Relaxed surfaces of CoSnTe (Pbca)

Miller indices refer to the conventional cell with roughly a = 6.3 Å, b = 6.4 Å, c = 11.6 Å. A slab's termination, or an adsorbate's site, needn't be the most stable one. Unless it was free, the lattice is the bulk crystal's, which may come from another functional.

A (001) slab (8 Co, 8 Sn and 8 Te atoms), relaxed in r2SCAN:
24
Lattice="6.4578 0 0 0 6.516 0 0 0 24.1903" pbc="T T F"
Te 2.364 2.994 7.157
Te 0.865 6.252 7.157
Co 3.08 0.719 7.969
Co 0.148 3.977 7.969
Sn 5.4 1.764 8.282
Sn 4.286 5.022 8.282
Sn 2.117 1.542 10.063
Sn 1.112 4.8 10.063
Co 6.352 2.582 10.582
Co 3.335 5.84 10.582
Te 5.66 0.173 11.253
Te 4.027 3.431 11.253
Te 2.431 0.173 12.937
Te 0.798 3.431 12.937
Co 3.123 2.582 13.609
Co 0.106 5.84 13.609
Sn 5.346 1.542 14.128
Sn 4.341 4.8 14.128
Sn 2.172 1.764 15.908
Sn 1.057 5.022 15.908
Co 6.309 0.719 16.221
Co 3.377 3.977 16.221
Te 5.593 2.994 17.033
Te 4.094 6.252 17.033

A (001) slab with F added as an adsorbate (8 Co, 1 F, 8 Sn and 8 Te atoms), relaxed in r2SCAN with the first 12 atoms held:
25
Lattice="6.4578 0 0 0 6.516 0 0 0 24.1903" pbc="T T F"
Te 2.364 2.994 5.907
Te 0.865 6.252 5.907
Co 3.08 0.719 6.719
Co 0.148 3.977 6.719
Sn 5.4 1.764 7.032
Sn 4.286 5.022 7.032
Sn 2.117 1.542 8.813
Sn 1.112 4.8 8.813
Co 6.352 2.582 9.332
Co 3.335 5.84 9.332
Te 5.66 0.173 10.003
Te 4.027 3.431 10.003
Te 2.452 0.131 11.662
Te 0.794 3.417 11.676
Co 3.115 2.569 12.338
Co 0.114 5.827 12.353
Sn 5.33 1.533 12.861
Sn 4.363 4.762 12.959
Sn 2.175 1.668 14.6
Sn 1.088 5.045 14.645
Co 6.318 0.735 14.935
Co 3.421 4.069 15.131
Te 5.766 3.038 15.792
Te 4.166 6.321 15.789
F 2.599 2.8 16.361

A (010) slab (16 Co, 16 Sn and 16 Te atoms), relaxed in r2SCAN:
48
Lattice="6.4578 0 0 0 11.5648 0 0 0 27.005" pbc="T T F"
Sn 4.109 6.059 7.481
Sn 0.88 11.288 7.481
Te 0.696 7.863 8.379
Te 3.925 9.484 8.379
Te 2.979 2.289 8.705
Te 6.208 3.493 8.705
Co 3.038 7.269 9.391
Co 6.267 10.078 9.391
Co 0.842 1.317 9.564
Co 4.071 4.465 9.564
Sn 5.011 0.532 9.984
Sn 1.782 5.25 9.984
Sn 5.295 6.672 10.381
Sn 2.066 10.675 10.381
Co 3.03 1.422 11.144
Co 6.259 4.361 11.144
Te 2.337 7.871 11.847
Te 5.566 9.476 11.847
Te 0.735 2.12 11.958
Te 3.964 3.663 11.958
Co 6.437 7.184 12.646
Co 3.208 10.163 12.646
Sn 4.232 0.788 13.332
Sn 1.003 4.994 13.332
Sn 4.232 6.571 13.673
Sn 1.003 10.776 13.673
Co 6.437 1.402 14.359
Co 3.208 4.381 14.359
Te 0.735 7.902 15.047
Te 3.964 9.445 15.047
Te 2.337 2.089 15.158
Te 5.566 3.693 15.158
Co 3.03 7.204 15.861
Co 6.259 10.143 15.861
Sn 5.295 0.89 16.624
Sn 2.066 4.893 16.624
Sn 5.011 6.315 17.021
Sn 1.782 11.033 17.021
Co 0.842 7.1 17.441
Co 4.071 10.248 17.441
Co 3.038 1.486 17.614
Co 6.267 4.296 17.614
Te 2.979 8.072 18.3
Te 6.208 9.276 18.3
Te 0.696 2.081 18.626
Te 3.925 3.702 18.626
Sn 4.109 0.276 19.524
Sn 0.88 5.506 19.524

A (010) slab with F added as an adsorbate (16 Co, 1 F, 16 Sn and 16 Te atoms), relaxed in r2SCAN with the first 24 atoms held:
49
Lattice="6.4578 0 0 0 11.5648 0 0 0 27.005" pbc="T T F"
Sn 4.109 6.059 6.231
Sn 0.88 11.288 6.231
Te 0.696 7.863 7.129
Te 3.925 9.484 7.129
Te 2.979 2.289 7.455
Te 6.208 3.493 7.455
Co 3.038 7.269 8.141
Co 6.267 10.078 8.141
Co 0.842 1.317 8.314
Co 4.071 4.465 8.314
Sn 5.011 0.532 8.734
Sn 1.782 5.25 8.734
Sn 5.295 6.672 9.131
Sn 2.066 10.675 9.131
Co 3.03 1.422 9.894
Co 6.259 4.361 9.894
Te 2.337 7.871 10.597
Te 5.566 9.476 10.597
Te 0.735 2.12 10.708
Te 3.964 3.663 10.708
Co 6.437 7.184 11.396
Co 3.208 10.163 11.396
Sn 4.232 0.788 12.082
Sn 1.003 4.994 12.082
Sn 4.224 6.579 12.416
Sn 1 10.779 12.416
Co 6.434 1.4 13.124
Co 3.212 4.38 13.112
Te 0.729 7.915 13.81
Te 3.961 9.45 13.793
Te 2.337 2.08 13.908
Te 5.567 3.684 13.918
Co 3.021 7.198 14.609
Co 6.259 10.157 14.6
Sn 2.073 4.884 15.343
Sn 5.29 0.881 15.389
Sn 5.014 6.328 15.719
Sn 1.786 11.026 15.755
Co 0.85 7.112 16.23
Co 4.072 10.26 16.188
Co 3.032 1.478 16.37
Co 6.238 4.27 16.38
Te 3.012 8.083 17.056
Te 6.207 9.309 17.062
Te 0.686 2.029 17.383
Te 3.879 3.704 17.365
Sn 0.798 5.568 18.159
Sn 4.07 0.262 18.294
F 1.305 5.786 20.011

A (010) slab with F added as an adsorbate (16 Co, 1 F, 16 Sn and 16 Te atoms), relaxed in r2SCAN with the first 24 atoms held:
49
Lattice="6.4578 0 0 0 11.5648 0 0 0 27.005" pbc="T T F"
Sn 4.109 6.059 6.231
Sn 0.88 11.288 6.231
Te 0.696 7.863 7.129
Te 3.925 9.484 7.129
Te 2.979 2.289 7.455
Te 6.208 3.493 7.455
Co 3.038 7.269 8.141
Co 6.267 10.078 8.141
Co 0.842 1.317 8.314
Co 4.071 4.465 8.314
Sn 5.011 0.532 8.734
Sn 1.782 5.25 8.734
Sn 5.295 6.672 9.131
Sn 2.066 10.675 9.131
Co 3.03 1.422 9.894
Co 6.259 4.361 9.894
Te 2.337 7.871 10.597
Te 5.566 9.476 10.597
Te 0.735 2.12 10.708
Te 3.964 3.663 10.708
Co 6.437 7.184 11.396
Co 3.208 10.163 11.396
Sn 4.232 0.788 12.082
Sn 1.003 4.994 12.082
Sn 4.231 6.566 12.42
Sn 0.996 10.779 12.414
Co 6.433 1.392 13.133
Co 3.209 4.378 13.111
Te 0.73 7.919 13.791
Te 3.951 9.452 13.78
Te 2.335 2.089 13.904
Te 5.569 3.692 13.914
Co 3.026 7.216 14.601
Co 6.236 10.177 14.604
Sn 5.28 0.909 15.43
Sn 2.068 4.908 15.37
Sn 1.767 11.063 15.742
Sn 5.008 6.34 15.769
Co 0.84 7.115 16.179
Co 4.049 10.221 16.163
Co 2.997 1.546 16.371
Co 6.276 4.329 16.354
Te 2.971 8.074 17.047
Te 6.208 9.282 17.029
Te 0.684 2.121 17.363
Te 3.928 3.754 17.366
Sn 3.702 0.05 18.343
Sn 0.905 5.521 18.269
F 2.101 10.758 19.154
